Relaxed point defects in SbAsSr3 (Pnma)

Each is one defect in a periodic cell, named by the atoms that it adds and removes. Nearby atoms may have rearranged, and its site needn't be the most stable one. Unless it was free, the lattice is the bulk crystal's, which may come from another functional.

One Sr vacancy (As24Sb24Sr71, charge -2), relaxed in r2SCAN+rVV10:
119
Lattice="8.4246 -11.2531 -7.8939 -8.4246 -11.2531 -7.8939 0 11.2531 -15.7878" pbc="T T T"
Sr -0.533 -8.51 -28.679
As -0.117 -11.279 -27.617
As 0.06 -5.723 -27.582
Sr 2.452 -6.953 -25.987
Sr -1.679 -6.307 -25.167
Sr -1.527 -10.475 -25.108
Sr 4.645 -2.875 -24.717
Sr -3.752 -2.807 -24.65
As 4.155 -5.713 -23.709
As -4.262 -5.621 -23.7
As 4.181 -0.044 -23.671
As -4.23 -0.002 -23.636
Sb 0.393 -8.25 -23.526
Sb -0.658 -2.808 -23.512
Sb -0.642 -14.065 -23.429
Sr 3.61 -8.471 -22.535
Sr 1.589 -11.899 -22.252
Sr 1.532 -4.997 -22.217
Sr 1.596 -0.778 -22.159
Sr -6.8 -0.726 -22.057
Sr -2.513 -5.016 -21.287
Sr -2.591 -11.926 -21.204
Sr 5.803 -4.909 -21.238
Sr 5.785 -0.779 -21.189
Sr -2.687 -0.701 -21.116
Sr -0.42 2.835 -20.799
Sr -0.476 -8.424 -20.452
Sb -4.784 -3.073 -19.976
Sb 3.512 -2.87 -19.924
As 0.005 -16.875 -19.705
As 0.015 -11.301 -19.683
As -0.037 0.018 -19.71
Sb -3.439 2.979 -19.673
As 0.008 -5.562 -19.636
Sb 4.807 2.866 -19.572
Sb -3.596 -8.462 -19.501
Sb 4.859 -8.39 -19.474
Sr 0.529 -14.081 -18.662
Sr 0.466 -2.767 -18.646
Sr -7.775 -2.684 -18.603
Sr 2.627 -10.552 -18.25
Sr -5.772 -6.23 -18.32
Sr 2.628 -6.253 -18.234
Sr 2.571 0.758 -18.239
Sr 2.568 4.919 -18.244
Sr -1.813 0.933 -17.363
Sr -1.611 -17.615 -17.253
Sr -1.635 4.927 -17.3
Sr -1.604 -10.562 -17.225
Sr 6.845 -6.289 -17.232
Sr -1.602 -6.233 -17.184
Sr 4.768 -2.78 -16.858
Sr -3.71 -14.065 -16.771
Sr -3.732 -2.694 -16.835
Sb 0.646 -19.699 -15.983
Sb 0.629 -8.431 -15.967
Sb 0.635 2.819 -15.965
As -4.201 -11.243 -15.762
As 4.228 -11.226 -15.783
As 4.234 -5.575 -15.761
As -4.239 -5.545 -15.778
As 4.221 0.002 -15.81
As -4.232 0.076 -15.745
Sb -0.667 8.463 -15.627
Sb -0.626 -14.093 -15.547
Sb -0.657 -2.858 -15.535
Sr -4.682 -8.396 -14.803
Sr 3.734 -8.41 -14.786
Sr 3.757 2.82 -14.769
Sr 1.579 -0.653 -14.353
Sr 1.644 -11.974 -14.277
Sr -6.799 -4.873 -14.264
Sr 1.647 -4.875 -14.269
Sr 1.602 6.361 -14.295
Sr 1.653 -16.185 -14.244
Sr -2.571 -16.214 -13.285
Sr -2.59 -11.976 -13.297
Sr 5.88 -11.956 -13.349
Sr -2.588 -4.879 -13.32
Sr 5.844 -4.867 -13.297
Sr -2.595 -0.703 -13.342
Sr -0.474 -8.454 -12.816
Sr 7.933 -8.431 -12.825
Sr -0.505 2.876 -12.844
Sb 3.602 -13.935 -12.07
Sb -4.821 -14.069 -12.006
Sb -4.823 -2.806 -11.971
Sb 3.581 -2.779 -11.995
As 0.007 0.051 -11.853
As -0.002 -11.292 -11.816
As 0.004 -5.623 -11.832
As -0.024 5.722 -11.811
Sb -3.577 -8.45 -11.659
Sb 4.845 -8.42 -11.648
Sr 0.48 -2.783 -10.858
Sr 0.561 -14.139 -10.807
Sr 2.624 -10.582 -10.384
Sr -5.832 -10.523 -10.312
Sr -5.811 -6.333 -10.349
Sr 2.593 -6.334 -10.337
Sr 2.584 0.728 -10.33
Sr -1.61 -6.334 -9.365
Sr -1.609 0.747 -9.382
Sr -1.597 -10.597 -9.325
Sr 6.826 -10.618 -9.319
Sr -3.695 -2.802 -8.862
Sb 0.657 -8.439 -8.141
Sb 0.64 2.821 -8.049
As -4.206 -5.613 -7.892
As 4.228 -5.631 -7.876
Sb -0.596 -2.782 -7.724
Sr 3.71 -8.462 -6.903
Sr -4.695 -8.431 -6.864
Sr 1.637 -4.872 -6.403
Sr 1.632 -0.678 -6.39
Sr -2.67 -5.009 -5.328
As 0.024 -5.591 -3.959
As 0.016 0.013 -3.922
Sr 0.511 -2.803 -2.923

Sb in place of one Sr atom (As24Sb25Sr71, charge -3), relaxed in r2SCAN+rVV10:
120
Lattice="8.4246 -11.2531 -7.8939 -8.4246 -11.2531 -7.8939 0 11.2531 -15.7878" pbc="T T T"
Sr -0.392 -8.551 -28.675
As -0.203 -11.431 -27.687
As 0.077 -5.735 -27.607
Sr 2.415 -7.085 -25.966
Sr -1.546 -10.462 -25.169
Sr -1.602 -6.262 -25.138
Sr 4.577 -2.955 -24.704
Sr -3.668 -2.805 -24.629
As 4.183 -5.8 -23.67
As -4.22 -5.614 -23.686
As 4.126 -0.112 -23.674
Sb -0.543 -2.967 -23.611
As -4.182 -0.028 -23.616
Sb -0.6 -14.103 -23.431
Sb 0.337 -8.319 -23.439
Sr -4.565 -8.449 -22.671
Sr 3.61 -8.507 -22.464
Sr 1.548 -11.838 -22.31
Sr 1.579 -5.066 -22.181
Sr -6.891 -0.63 -22.223
Sr 1.508 -0.831 -22.148
Sr -2.409 -4.966 -21.322
Sr -2.578 -11.949 -21.199
Sr 5.82 -4.927 -21.208
Sr 5.721 -0.829 -21.221
Sr -0.353 2.789 -20.789
Sr -3.181 -0.426 -20.713
Sr -0.47 -8.463 -20.362
Sb 3.471 -2.899 -19.918
Sb -4.7 -3.28 -19.836
As 0.027 -16.888 -19.687
As 0.043 -11.358 -19.675
As -0.148 -0.037 -19.692
As 0.073 5.622 -19.729
As 0.035 -5.606 -19.598
Sb -6.025 1.222 -19.58
Sb 4.856 2.806 -19.553
Sb -3.289 3.088 -19.585
Sb -3.586 -8.581 -19.474
Sb 4.895 -8.416 -19.413
Sr 0.57 -14.118 -18.632
Sr 0.406 -2.801 -18.624
Sr -7.676 -2.726 -18.591
Sr 2.661 -10.613 -18.258
Sr -5.714 -6.272 -18.313
Sr 2.552 0.699 -18.255
Sr 2.651 -6.274 -18.216
Sr 2.628 4.889 -18.23
Sr -1.615 -17.659 -17.268
Sr -1.761 0.965 -17.266
Sr -1.586 -10.628 -17.202
Sr -1.601 -6.267 -17.165
Sr 6.896 -6.325 -17.199
Sr -1.561 4.958 -17.227
Sr 4.821 -2.805 -16.893
Sr -3.69 -14.111 -16.742
Sr -3.708 -2.742 -16.727
Sb 0.576 -19.803 -16.103
Sb 0.659 -8.478 -15.972
Sb 0.723 2.791 -15.936
As 4.246 -11.277 -15.791
As 4.266 -5.582 -15.759
As 4.242 -0.041 -15.825
As -4.183 -11.293 -15.728
As -4.221 -5.617 -15.73
As -4.178 0.055 -15.662
Sb -0.717 8.361 -15.636
Sb -0.6 -14.075 -15.531
Sb -0.621 -2.928 -15.468
Sr -4.691 -8.451 -14.776
Sr 3.794 -8.439 -14.838
Sr 1.654 -11.933 -14.274
Sr 1.619 -0.687 -14.335
Sr 1.695 -16.122 -14.2
Sr -6.749 -4.874 -14.214
Sr 1.686 -4.931 -14.231
Sr 1.668 6.372 -14.242
Sr 5.935 -11.971 -13.379
Sr -2.547 -16.257 -13.264
Sr -2.575 -12.001 -13.258
Sr -2.585 -4.98 -13.256
Sr 5.874 -4.894 -13.289
Sr -2.571 -0.778 -13.281
Sr -0.464 -8.491 -12.82
Sr -0.478 2.845 -12.841
Sr 7.994 -8.473 -12.737
Sb 3.642 -13.894 -12.096
Sb -4.79 -14.111 -11.988
Sb 3.602 -2.822 -11.962
Sb -4.781 -2.876 -11.911
As 0.003 -11.301 -11.786
As 0.03 -5.688 -11.796
As 0.036 0.022 -11.845
As 0 5.682 -11.787
Sb -3.556 -8.461 -11.661
Sb 4.858 -8.454 -11.681
Sr 0.599 -14.166 -10.861
Sr 0.476 -2.829 -10.88
Sr 2.633 -10.594 -10.392
Sr -5.776 -10.569 -10.307
Sr -5.81 -6.4 -10.289
Sr 2.621 -6.374 -10.318
Sr 2.589 0.663 -10.291
Sr 6.762 -10.698 -9.375
Sr -1.593 0.686 -9.38
Sr -1.562 -10.624 -9.25
Sr -1.617 -6.4 -9.331
Sr -3.691 -2.877 -8.796
Sb 0.716 -8.453 -8.131
Sb 0.625 2.731 -7.986
As 4.26 -5.676 -7.853
As -4.211 -5.705 -7.819
Sb -0.569 -2.83 -7.741
Sr 3.761 -8.517 -6.886
Sr -4.87 -8.506 -6.676
Sr 1.661 -4.922 -6.39
Sr 1.644 -0.737 -6.379
Sr -2.644 -5.039 -5.283
As 0.052 -0.062 -3.909
Sr 0.551 -2.856 -2.888
